Relaxed surfaces of Ho2SO6 (C2/c)

Miller indices refer to the conventional cell with roughly a = 13.2 Å, b = 4.1 Å, c = 8.0 Å, beta = 107.8°. A slab's termination, or an adsorbate's site, needn't be the most stable one. Unless it was free, the lattice is the bulk crystal's, which may come from another functional.

A (310) slab (16 Ho, 48 O and 8 S atoms), relaxed in r2SCAN:
72
Lattice="7.9578 0 0 2.0536 8.8403 0 0 0 26.7322" pbc="T T F"
O 8.086 8.398 7.733
O 6.02 2.468 8.147
O 2.768 6.205 8.146
O 5.149 6.383 8.082
O 3.788 8.416 8.21
O 2.039 2.321 8.453
S 3.92 7.015 8.626
O 7.963 6.166 8.832
Ho 7.949 1.551 8.908
Ho 4.117 1.675 8.947
Ho 6.062 4.481 9.03
S 8.008 7.646 8.972
Ho 1.973 4.375 9.203
O 6.785 8.096 9.722
O 7.953 3.597 9.807
O 4.054 3.751 9.752
O 9.19 8.028 9.813
O 3.978 6.941 10.125
O 5.952 1.825 10.602
O 0.794 0.74 11.027
O 3.198 0.716 11.025
O 6.028 5.164 11.118
O 1.99 5.244 11.248
O 2.028 2.781 11.485
S 2.004 1.327 11.666
Ho 7.966 4.424 11.939
Ho 4.028 4.521 11.898
Ho 2.025 7.332 11.94
Ho 5.997 7.304 11.876
S 5.947 1.598 12.051
O 5.946 0.168 12.347
O 7.971 6.51 12.628
O 4.759 2.246 12.66
O 7.152 2.231 12.657
O 4.022 6.609 12.712
O 1.992 0.999 13.097
O 5.966 4.789 13.636
O 5.989 8.02 14.02
O 3.199 3.542 14.073
O 8.764 3.557 14.075
O 2.04 8.119 14.104
O 2.012 5.62 14.385
S 2.011 4.19 14.681
Ho 3.93 1.267 14.835
Ho 7.95 1.364 14.793
Ho 7.986 7.296 14.793
Ho 4.014 7.324 14.856
S 5.954 4.461 15.067
O 5.93 3.007 15.247
O 5.968 0.544 15.485
O 1.93 0.624 15.614
O 7.164 5.048 15.705
O 4.76 5.072 15.707
O 2.006 3.963 16.13
O 6.033 7.687 16.607
O 7.963 2.191 16.925
O 8.779 6.601 16.919
O 3.904 2.037 16.981
O 3.226 6.533 17.01
Ho 5.985 1.413 17.53
Ho 1.896 1.307 17.703
Ho 3.841 4.113 17.785
Ho 7.967 4.237 17.824
S 2.004 6.982 17.76
O 2.049 8.462 17.9
S 6.092 7.613 18.106
O 5.919 3.467 18.279
O 6.224 6.212 18.522
O 1.938 3.32 18.585
O 4.862 8.246 18.65
O 7.244 8.423 18.586
O 1.926 6.231 19

A (20-1) slab (8 Ho, 24 O and 4 S atoms), relaxed in r2SCAN:
36
Lattice="4.1299 0 0 2.0649 8.6392 0 0 0 25.7983" pbc="T T F"
O 3.523 0.036 7.601
O 2.969 6.734 7.683
O 4.189 2.86 7.943
S 2.209 7.756 8.447
Ho 2.093 2.125 8.533
Ho 4.168 4.914 8.715
O 2.155 4.214 9.265
O 3.158 8.551 9.305
O 5.439 6.997 9.368
O 3.014 1.089 10.518
O 4.772 2.751 10.638
O 4.056 5.426 10.852
S 3.914 1.86 11.419
Ho 2.028 4.78 11.469
Ho 4.092 7.581 11.455
O 1.987 6.888 12.137
O 0.598 0.942 12.217
O 3.037 2.664 12.314
O 1.093 3.737 13.484
O 3.532 5.459 13.581
O 4.208 8.153 13.661
Ho 2.102 1.622 14.33
Ho 2.102 7.459 14.344
S 4.346 4.541 14.38
O 4.204 0.976 14.947
O 3.488 3.65 15.16
O 5.245 5.312 15.28
O 4.886 8.043 16.43
O 1.974 2.188 16.534
O 3.037 6.489 16.493
Ho 4.092 1.487 17.084
Ho 2.037 4.276 17.265
S 3.986 7.285 17.352
O 4.071 3.541 17.855
O 3.226 8.307 18.115
O 4.736 6.365 18.197

A (110) slab (12 Ho, 36 O and 6 S atoms), relaxed in r2SCAN with the first 24 atoms held:
54
Lattice="6.9467 0 0 -2.3525 7.6021 0 0 0 29.014" pbc="T T F"
O 2.318 2.763 11.661
S 5.812 1.732 12.329
O -1.102 5.902 12.346
O 4.468 1.32 12.743
S 4.501 5.491 12.761
O 1.049 4.46 13.428
O -0.285 1.99 13.494
O 2.177 0.644 13.584
O 4.59 4.264 13.598
O 3.888 6.555 13.6
Ho 1.402 6.647 13.794
Ho 2.554 2.839 13.871
Ho -0.415 4.003 15.143
Ho 0.737 0.195 15.22
O 5.198 0.287 15.414
O 4.496 2.578 15.416
O -0.038 6.199 15.43
O 2.424 4.852 15.52
O 1.09 2.383 15.586
S 4.585 1.352 16.253
O 4.617 5.523 16.271
O 3.241 0.94 16.668
S 3.273 5.111 16.685
O -0.179 4.08 17.353
O -0.913 5.683 7.34
S -1.219 5.879 8.716
O 4.436 6.598 8.935
O -0.178 6.674 9.45
O -1.294 4.565 9.482
O 2.08 4.701 9.609
Ho 2.41 6.874 9.829
O 3.713 1.212 9.86
Ho 3.719 3.353 10.086
Ho 0.677 4.444 11.231
Ho 2.126 0.576 11.308
O 6.458 0.706 11.446
O 5.715 2.976 11.498
O 3.668 5.238 11.586
O 1.277 6.569 11.627
O 0.862 0.273 17.387
O 5.418 1.604 17.428
O 3.37 3.866 17.516
O 2.628 6.137 17.568
Ho 0.013 6.267 17.706
Ho 1.462 2.398 17.783
Ho 5.367 3.489 18.928
O -1.574 5.63 19.154
Ho 4.323 7.57 19.185
O 0.059 2.141 19.405
O 3.433 2.277 19.532
O 2.317 0.168 19.564
O 4.649 0.244 20.079
S 3.358 0.963 20.298
O 3.052 1.159 21.674
